Relaxed structures: Fm-3m Ca(100) on Fm-3m TaN(100)

8 cells of Ca(100) on 13 of TaN(100), with [010] along [015]; the film is strained by +0.7% and +0.7% in the plane and −1.0% along its normal. The learned potential PET-MAD placed the film on the substrate, for up to three pairs of terminations. DFT then relaxed up to 6 Å on each side of the interface, with the rest of the substrate held and the rest of the film rigid, and the same atoms of each slab alone.

The interface (40 Ca, 78 N and 78 Ta atoms), relaxed in r2SCAN+rVV10:
196
Lattice="-9.3095 -6.2063 0 6.2063 -9.3095 0 0 0 38.4" pbc="T T F"
N -3.381 -12.513 6.717
N -0.277 -12.513 6.717
N -6.484 -9.41 6.717
N -3.381 -9.41 6.717
N -0.277 -9.41 6.717
N 2.826 -9.41 6.717
N 5.929 -9.41 6.717
N -6.484 -6.307 6.717
N -3.381 -6.307 6.717
N -0.277 -6.307 6.717
N 2.826 -6.307 6.717
N -3.381 -3.204 6.717
N -0.277 -3.204 6.717
Ta -1.831 -14.068 7.078
Ta -4.934 -10.965 7.078
Ta -1.831 -10.965 7.078
Ta 1.273 -10.965 7.078
Ta -8.037 -7.862 7.078
Ta -4.934 -7.862 7.078
Ta -1.831 -7.862 7.078
Ta 1.272 -7.862 7.078
Ta 4.376 -7.862 7.078
Ta -4.934 -4.759 7.078
Ta -1.831 -4.759 7.078
Ta 1.272 -4.759 7.078
Ta -1.831 -1.655 7.078
Ta -3.341 -12.491 9.003
Ta -0.238 -12.491 9.003
Ta -6.444 -9.388 9.003
Ta -3.341 -9.388 9.003
Ta -0.238 -9.388 9.003
Ta 2.865 -9.388 9.003
Ta 5.969 -9.388 9.003
Ta -6.444 -6.285 9.003
Ta -3.341 -6.285 9.003
Ta -0.238 -6.285 9.003
Ta 2.865 -6.285 9.003
Ta -3.341 -3.182 9.003
Ta -0.238 -3.182 9.003
N -1.789 -14.04 9.254
N -4.892 -10.936 9.254
N -1.789 -10.936 9.254
N 1.314 -10.936 9.254
N -7.995 -7.833 9.254
N -4.892 -7.833 9.254
N -1.789 -7.833 9.254
N 1.314 -7.833 9.254
N 4.418 -7.833 9.254
N -4.892 -4.73 9.254
N -1.789 -4.73 9.254
N 1.314 -4.73 9.254
N -1.789 -1.627 9.254
N -3.404 -12.505 11.258
N -0.301 -12.505 11.258
N -6.507 -9.402 11.258
N -3.404 -9.402 11.258
N -0.301 -9.402 11.258
N 2.802 -9.402 11.258
N 5.905 -9.402 11.258
N -6.507 -6.299 11.258
N -3.404 -6.299 11.258
N -0.301 -6.299 11.258
N 2.802 -6.299 11.258
N -3.404 -3.196 11.258
N -0.301 -3.196 11.258
Ta -1.844 -14.054 11.469
Ta -4.947 -10.951 11.469
Ta -1.844 -10.951 11.469
Ta 1.259 -10.951 11.469
Ta -8.05 -7.848 11.469
Ta -4.947 -7.848 11.469
Ta -1.844 -7.848 11.469
Ta 1.259 -7.848 11.469
Ta 4.362 -7.848 11.469
Ta -4.947 -4.745 11.469
Ta -1.844 -4.745 11.469
Ta 1.259 -4.745 11.469
Ta -1.844 -1.641 11.469
Ta -3.172 -15.292 13.425
Ta -3.171 -12.193 13.437
Ta -0.082 -12.2 13.428
Ta -6.287 -9.087 13.433
Ta -3.171 -9.117 13.429
Ta -0.077 -9.088 13.437
Ta 3.021 -9.087 13.437
Ta -6.276 -5.996 13.44
Ta -3.196 -5.987 13.434
Ta -0.067 -6.001 13.44
Ta 3.04 -5.994 13.43
Ta -3.181 -2.886 13.438
Ta -0.065 -2.89 13.437
N -4.74 -10.657 13.735
N 1.461 -10.653 13.748
N -1.65 -7.555 13.741
N -1.633 -4.46 13.724
N -4.745 -4.434 13.74
N -1.625 -1.341 13.729
N -1.635 -13.76 13.773
N -1.622 -10.654 13.754
N -4.734 -7.562 13.752
N 1.472 -7.551 13.762
N 4.583 -7.556 13.75
N -7.837 -7.545 13.761
N 1.481 -4.459 13.751
N -3.209 -15.329 15.738
N -0.198 -12.256 15.732
N -3.253 -9.26 15.736
N -6.327 -9.155 15.737
N 2.964 -9.171 15.737
N -0.133 -9.139 15.74
N -3.255 -6.067 15.724
N -0.1 -6.097 15.737
N 3.04 -6.105 15.732
N -0.084 -2.971 15.71
N -3.242 -2.927 15.71
N -3.271 -12.22 15.753
N -6.318 -6.076 15.759
Ta 1.348 -10.76 15.943
Ta -1.7 -7.667 15.941
Ta -4.833 -4.51 15.924
Ta -1.661 -4.522 15.893
Ta -1.676 -1.342 15.914
Ta -1.711 -13.8 15.99
Ta -4.858 -10.733 15.989
Ta -1.714 -10.72 15.983
Ta -4.706 -7.697 15.958
Ta -7.902 -7.602 15.95
Ta 1.464 -7.596 15.975
Ta 4.55 -7.624 15.987
Ta 1.506 -4.544 15.957
Ta -3.092 -3.029 17.832
Ta -0.248 -2.96 17.844
Ta 2.877 -9.19 17.927
Ta -6.341 -6.106 17.937
Ta -3.107 -5.883 17.876
Ta -0.258 -5.888 17.905
Ta -3.128 -12.421 17.991
Ta 0.039 -12.393 17.967
Ta 6.076 -9.351 17.983
Ta 0.076 -9.234 17.95
Ta -3.092 -8.975 17.966
Ta -6.371 -8.933 17.958
Ta 2.765 -6.055 17.991
N -4.765 -10.689 18.06
N -1.626 -10.747 18.15
N -1.574 -7.553 18.226
N 4.479 -7.622 18.173
N -4.648 -7.509 18.216
N -4.702 -4.555 18.248
N 1.406 -4.382 18.242
N -1.656 -13.907 18.293
N 1.518 -10.873 18.25
N 1.324 -7.526 18.273
N -1.742 -1.405 18.268
N -7.974 -7.655 18.357
N -1.66 -4.434 18.477
Ca -4.804 -10.59 20.447
Ca -1.434 -10.79 20.542
Ca 2.156 -11.206 20.59
Ca 4.161 -7.793 20.559
Ca 0.297 -7.465 20.589
Ca -4.405 -7.025 20.58
Ca 1.111 -3.575 20.572
Ca -1.609 -14.461 20.672
Ca -1.724 -4.861 23.13
Ca -0.97 -0.991 23.272
Ca -2.526 -8.683 23.438
Ca 2.213 -5.668 23.44
Ca -5.557 -4.048 23.407
Ca -3.239 -12.562 23.509
Ca -6.43 -7.973 23.46
Ca 1.344 -9.453 23.565
Ca -0.95 -11.042 26.133
Ca -4.829 -10.266 26.133
Ca 3.705 -7.939 26.133
Ca -0.174 -7.163 26.133
Ca -4.053 -6.387 26.133
Ca -7.932 -5.611 26.133
Ca 0.602 -3.284 26.133
Ca -3.277 -2.508 26.133
Ca -3.279 -12.598 28.863
Ca 1.376 -9.494 28.863
Ca -2.503 -8.719 28.863
Ca -6.382 -7.943 28.863
Ca 2.151 -5.616 28.863
Ca -1.728 -4.84 28.863
Ca -5.606 -4.064 28.863
Ca -0.952 -0.961 28.863
Ca -0.949 -11.05 31.517
Ca -4.828 -10.274 31.517
Ca 3.706 -7.947 31.517
Ca -0.173 -7.171 31.517
Ca -4.052 -6.396 31.517
Ca -7.931 -5.62 31.517
Ca 0.603 -3.292 31.517
Ca -3.276 -2.517 31.517

The slab of Fm-3m TaN(100) alone (78 N and 78 Ta atoms), relaxed in r2SCAN+rVV10:
156
Lattice="-9.3095 -6.2063 0 6.2063 -9.3095 0 0 0 25.6" pbc="T T F"
N -3.381 -12.513 7.03
N -0.277 -12.513 7.03
N -6.484 -9.41 7.03
N -3.381 -9.41 7.03
N -0.277 -9.41 7.03
N 2.826 -9.41 7.03
N 5.929 -9.41 7.03
N -6.484 -6.307 7.03
N -3.381 -6.307 7.03
N -0.277 -6.307 7.03
N 2.826 -6.307 7.03
N -3.381 -3.204 7.03
N -0.277 -3.204 7.03
Ta -1.831 -14.068 7.391
Ta -4.934 -10.965 7.391
Ta -1.831 -10.965 7.391
Ta 1.273 -10.965 7.391
Ta -8.037 -7.862 7.391
Ta -4.934 -7.862 7.391
Ta -1.831 -7.862 7.391
Ta 1.272 -7.862 7.391
Ta 4.376 -7.862 7.391
Ta -4.934 -4.759 7.391
Ta -1.831 -4.759 7.391
Ta 1.272 -4.759 7.391
Ta -1.831 -1.655 7.391
Ta -3.341 -12.491 9.316
Ta -0.238 -12.491 9.316
Ta -6.444 -9.388 9.316
Ta -3.341 -9.388 9.316
Ta -0.238 -9.388 9.316
Ta 2.865 -9.388 9.316
Ta 5.969 -9.388 9.316
Ta -6.444 -6.285 9.316
Ta -3.341 -6.285 9.316
Ta -0.238 -6.285 9.316
Ta 2.865 -6.285 9.316
Ta -3.341 -3.182 9.316
Ta -0.238 -3.182 9.316
N -1.789 -14.04 9.567
N -4.892 -10.936 9.567
N -1.789 -10.936 9.567
N 1.314 -10.936 9.567
N -7.995 -7.833 9.567
N -4.892 -7.833 9.567
N -1.789 -7.833 9.567
N 1.314 -7.833 9.567
N 4.418 -7.833 9.567
N -4.892 -4.73 9.567
N -1.789 -4.73 9.567
N 1.314 -4.73 9.567
N -1.789 -1.627 9.567
N -3.404 -12.505 11.571
N -0.301 -12.505 11.571
N -6.507 -9.402 11.571
N -3.404 -9.402 11.571
N -0.301 -9.402 11.571
N 2.802 -9.402 11.571
N 5.905 -9.402 11.571
N -6.507 -6.299 11.571
N -3.404 -6.299 11.571
N -0.301 -6.299 11.571
N 2.802 -6.299 11.571
N -3.404 -3.196 11.571
N -0.301 -3.196 11.571
Ta -1.844 -14.054 11.782
Ta -4.947 -10.951 11.782
Ta -1.844 -10.951 11.782
Ta 1.259 -10.951 11.782
Ta -8.05 -7.848 11.782
Ta -4.947 -7.848 11.782
Ta -1.844 -7.848 11.782
Ta 1.259 -7.848 11.782
Ta 4.362 -7.848 11.782
Ta -4.947 -4.745 11.782
Ta -1.844 -4.745 11.782
Ta 1.259 -4.745 11.782
Ta -1.844 -1.641 11.782
Ta -3.066 -15.432 13.745
Ta -3.065 -12.326 13.745
Ta 0.034 -12.322 13.745
Ta -6.168 -9.22 13.745
Ta -3.07 -9.218 13.745
Ta 0.038 -9.228 13.745
Ta 3.14 -9.222 13.744
Ta -6.171 -6.114 13.745
Ta -3.067 -6.12 13.745
Ta 0.04 -6.124 13.746
Ta 3.138 -6.12 13.745
Ta -3.061 -3.02 13.745
Ta 0.033 -3.02 13.746
N -1.53 -13.879 14.054
N -4.633 -10.777 14.053
N -1.533 -10.774 14.054
N 1.576 -10.78 14.054
N -7.736 -7.674 14.05
N -4.635 -7.67 14.055
N -1.528 -7.674 14.053
N 1.575 -7.676 14.055
N 4.677 -7.673 14.054
N -4.633 -4.568 14.054
N -1.528 -4.575 14.055
N 1.574 -4.569 14.053
N -1.529 -1.467 14.055
N -3.177 -12.385 16.016
N -0.072 -12.387 16.015
N -6.277 -9.28 16.013
N -3.176 -9.285 16.016
N -0.073 -9.283 16.015
N 3.032 -9.284 16.017
N 6.134 -9.285 16.014
N -6.282 -6.179 16.017
N -3.176 -6.181 16.014
N -0.071 -6.18 16.019
N 3.029 -6.18 16.015
N -3.175 -3.076 16.017
N -0.075 -3.08 16.015
Ta -1.621 -13.933 16.243
Ta -4.723 -10.827 16.241
Ta -1.613 -10.832 16.243
Ta 1.487 -10.826 16.241
Ta -7.822 -7.73 16.239
Ta -4.719 -7.721 16.242
Ta -1.617 -7.727 16.241
Ta 1.487 -7.726 16.242
Ta 4.59 -7.725 16.241
Ta -4.719 -4.62 16.241
Ta -1.619 -4.627 16.244
Ta 1.49 -4.617 16.241
Ta -1.614 -1.519 16.243
Ta -2.996 -15.361 18.17
Ta -2.984 -12.262 18.171
Ta 0.115 -12.262 18.171
Ta -6.091 -9.17 18.17
Ta -2.996 -9.159 18.171
Ta 0.108 -9.16 18.171
Ta 3.214 -9.168 18.172
Ta -6.093 -6.063 18.171
Ta -2.991 -6.056 18.171
Ta 0.115 -6.055 18.172
Ta 3.217 -6.066 18.17
Ta -2.987 -2.959 18.172
Ta 0.103 -2.951 18.169
N -1.456 -13.833 18.566
N -4.559 -10.732 18.566
N -1.457 -10.729 18.57
N 1.645 -10.73 18.567
N -7.666 -7.625 18.558
N -4.563 -7.63 18.571
N -1.458 -7.625 18.567
N 1.644 -7.628 18.568
N 4.748 -7.626 18.57
N -4.561 -4.524 18.568
N -1.456 -4.524 18.571
N 1.645 -4.524 18.567
N -1.458 -1.42 18.573

The strained slab of Fm-3m Ca(100) alone (40 Ca atoms), relaxed in r2SCAN+rVV10:
40
Lattice="-9.3095 -6.2063 0 6.2063 -9.3095 0 0 0 24" pbc="T T F"
Ca -1.03 -11.351 6.617
Ca -4.909 -10.575 6.617
Ca 3.624 -8.248 6.617
Ca -0.254 -7.472 6.617
Ca -4.133 -6.696 6.617
Ca -8.012 -5.92 6.617
Ca 0.521 -3.593 6.617
Ca -3.358 -2.817 6.617
Ca -3.361 -12.899 9.271
Ca 1.294 -9.795 9.271
Ca -2.585 -9.02 9.271
Ca -6.464 -8.244 9.271
Ca 2.07 -5.916 9.271
Ca -1.809 -5.141 9.271
Ca -5.688 -4.365 9.271
Ca -1.033 -1.262 9.271
Ca -1.031 -11.342 11.999
Ca -4.91 -10.566 11.999
Ca 3.624 -8.239 11.999
Ca -0.256 -7.463 11.999
Ca -4.134 -6.687 11.999
Ca -8.013 -5.912 11.999
Ca 0.52 -3.584 11.999
Ca -3.359 -2.808 11.999
Ca -3.361 -12.898 14.729
Ca 1.294 -9.795 14.729
Ca -2.585 -9.019 14.729
Ca -6.464 -8.243 14.729
Ca 2.07 -5.916 14.729
Ca -1.809 -5.14 14.729
Ca -5.688 -4.364 14.729
Ca -1.033 -1.261 14.729
Ca -1.03 -11.351 17.383
Ca -4.909 -10.575 17.383
Ca 3.624 -8.248 17.383
Ca -0.255 -7.472 17.383
Ca -4.134 -6.696 17.383
Ca -8.013 -5.92 17.383
Ca 0.521 -3.593 17.383
Ca -3.358 -2.817 17.383
